Relaxed crystal structures

Pt4Zn5 (I4/mmm), relaxed in r2SCAN:
{"group": "I4/mmm", "cell": {"a": 8.256, "c": 3.842}, "sites": [["Zn", "2a", 0, 0, 0], ["Pt", "8h", 0.3337, 0.3337, 0], ["Zn", "8i", 0.3242, 0, 0]]}

PtZn (I41/amd), relaxed in r2SCAN:
{"group": "I4_1/amd", "origin": 1, "cell": {"a": 3.75, "c": 8.215}, "sites": [["Pt", "4a", 0, 0, 0], ["Zn", "4b", 0, 0, 0.5]]}

Pt4Cu4Al (I4/mmm), relaxed in r2SCAN:
{"group": "I4/mmm", "cell": {"a": 8.31, "c": 3.541}, "sites": [["Al", "2a", 0, 0, 0], ["Pt", "8h", 0.3369, 0.3369, 0], ["Cu", "8i", 0.3436, 0, 0]]}

Co4Pt5 (I4/mmm), relaxed in r2SCAN:
{"group": "I4/mmm", "cell": {"a": 8.137, "c": 3.7}, "sites": [["Pt", "2a", 0, 0, 0], ["Co", "8h", 0.3247, 0.3247, 0], ["Pt", "8i", 0.3235, 0, 0]]}

Fe4Pt5 (I4/mmm), relaxed in r2SCAN:
{"group": "I4/mmm", "cell": {"a": 8.375, "c": 3.643}, "sites": [["Pt", "2a", 0, 0, 0], ["Fe", "8h", 0.3304, 0.3304, 0], ["Pt", "8i", 0.3229, 0, 0]]}

Fe4Pt4Ge (I4/mmm), relaxed in r2SCAN:
{"group": "I4/mmm", "cell": {"a": 7.889, "c": 4.019}, "sites": [["Ge", "2a", 0, 0, 0], ["Fe", "8h", 0.338, 0.338, 0], ["Pt", "8i", 0.3197, 0, 0]]}

Mn4Pt5 (I4/mmm), relaxed in LDA:
{"group": "I4/mmm", "cell": {"a": 8.117, "c": 3.676}, "sites": [["Pt", "2a", 0, 0, 0], ["Mn", "8h", 0.3289, 0.3289, 0], ["Pt", "8i", 0.3247, 0, 0]]}
